Relaxed structures: Cmcm ZrGe2(010) on Cmcm HfGe2(010)

1 cell of ZrGe2(010) on 1 of HfGe2(010), with [001] along [001]; the film is strained by −0.8% and −0.8% in the plane and +0.7% along its normal. The learned potential PET-MAD placed the film on the substrate, for up to three pairs of terminations. DFT then relaxed up to 6 Å on each side of the interface, with the rest of the substrate held and the rest of the film rigid, and the same atoms of each slab alone.

The interface (16 Ge, 4 Hf and 4 Zr atoms), relaxed in r2SCAN+rVV10:
24
Lattice="3.7328 0 0 0 3.7797 0 0 0 40.96" pbc="T T F"
Ge 0.933 1.887 6.654
Hf 2.797 3.778 6.814
Ge 2.798 1.887 8.784
Hf 0.933 3.775 9.508
Ge 2.8 0 11.646
Ge 0.933 1.89 11.637
Hf 2.8 1.89 13.795
Ge 0.933 0 14.491
Ge 2.801 0.001 16.239
Hf 0.934 1.891 16.937
Ge 0.935 0.002 19.093
Ge 2.801 1.892 19.101
Zr 2.802 0.003 21.276
Ge 0.936 1.893 22.033
Ge 2.803 1.895 23.758
Zr 0.936 0.005 24.512
Ge 2.803 0.005 26.717
Ge 0.936 1.895 26.706
Zr 2.803 1.895 28.904
Ge 0.936 0.005 29.646
Ge 2.802 0 31.489
Zr 0.935 1.89 32.013
Ge 0.939 0.009 34.303
Ge 2.802 1.894 34.335

The strained slab of Cmcm ZrGe2(010) alone (8 Ge and 4 Zr atoms), relaxed in r2SCAN+rVV10:
12
Lattice="3.7328 0 0 0 3.7797 0 0 0 25.92" pbc="T T F"
Ge 0.94 1.897 6.483
Zr 2.807 0.008 6.578
Ge 2.805 1.897 8.657
Zr 0.939 0.007 9.498
Ge 2.805 0.008 11.703
Ge 0.939 1.898 11.692
Zr 2.805 1.898 13.89
Ge 0.939 0.008 14.632
Ge 2.804 0.002 16.475
Zr 0.938 1.893 16.999
Ge 0.941 0.011 19.289
Ge 2.805 1.896 19.321

The interface (16 Ge, 4 Hf and 4 Zr atoms), relaxed in r2SCAN+rVV10:
24
Lattice="3.7328 0 0 0 3.7797 0 0 0 40.96" pbc="T T F"
Ge 2.803 0.011 6.723
Ge 0.933 1.896 6.704
Hf 2.8 1.889 9.011
Ge 0.933 3.778 9.373
Ge 2.8 0 11.267
Hf 0.933 1.89 11.963
Ge 0.933 0 14.112
Ge 2.8 1.89 14.12
Hf 2.8 3.778 16.277
Ge 0.934 1.888 16.967
Ge 2.801 1.884 18.718
Hf 0.935 3.774 19.418
Ge 0.935 1.884 21.576
Ge 2.802 3.773 21.582
Zr 2.802 1.883 23.755
Ge 0.936 3.773 24.525
Ge 2.802 3.773 26.249
Zr 0.936 1.883 26.99
Ge 2.802 1.883 29.188
Ge 0.936 3.773 29.177
Zr 2.802 3.77 31.348
Ge 0.934 1.881 32.16
Zr 0.934 3.771 34.19
Ge 2.802 1.88 34.281

The strained slab of Cmcm ZrGe2(010) alone (8 Ge and 4 Zr atoms), relaxed in r2SCAN+rVV10:
12
Lattice="3.7328 0 0 0 3.7797 0 0 0 25.92" pbc="T T F"
Ge 0.936 1.881 6.425
Ge 2.803 3.771 6.672
Zr 2.804 1.88 8.957
Ge 0.937 3.77 9.436
Ge 2.804 3.77 11.289
Zr 0.938 1.88 12.031
Ge 2.804 1.88 14.228
Ge 0.938 3.77 14.218
Zr 2.804 3.767 16.388
Ge 0.936 1.879 17.201
Zr 0.936 3.768 19.23
Ge 2.804 1.877 19.322

The interface (16 Ge, 4 Hf and 4 Zr atoms), relaxed in r2SCAN+rVV10:
24
Lattice="3.7328 0 0 0 3.7797 0 0 0 40.96" pbc="T T F"
Ge 0.933 1.896 6.647
Ge 2.803 0.011 6.667
Hf 2.8 1.889 8.955
Ge 0.933 3.778 9.316
Ge 2.8 0 11.21
Hf 0.933 1.89 11.906
Ge 0.933 0 14.055
Ge 2.8 1.89 14.064
Hf 2.8 3.779 16.214
Ge 0.933 1.889 16.971
Ge 2.8 1.889 18.745
Hf 0.933 3.779 19.268
Zr 2.8 1.889 21.464
Ge 0.934 3.779 22.003
Ge 2.8 3.778 23.765
Zr 0.934 1.889 24.571
Ge 2.8 1.889 26.764
Ge 0.934 3.779 26.753
Zr 2.8 3.779 28.951
Ge 0.933 1.889 29.693
Ge 2.799 1.883 31.536
Zr 0.932 3.774 32.06
Ge 0.936 1.892 34.35
Ge 2.8 3.777 34.382
